Relaxed crystal structures

P4Te3Se3 (Cm), relaxed in r2SCAN+rVV10:
{"group": "Cm", "cell": {"a": 20.116, "b": 3.766, "c": 6.726, "beta": 99.25}, "sites": [["P", "2a", 0, 0, 0], ["P", "2a", 0.1766, 0, 0.4324], ["P", "2a", 0.4637, 0, 0.5036], ["P", "2a", 0.643, 0, 0.9638], ["Te", "2a", 0.4104, 0, 0.822], ["Te", "2a", 0.7455, 0, 0.6352], ["Te", "2a", 0.8945, 0, 0.3039], ["Se", "2a", 0.069, 0, 0.7519], ["Se", "2a", 0.2235, 0, 0.1406], ["Se", "2a", 0.5752, 0, 0.212]]}
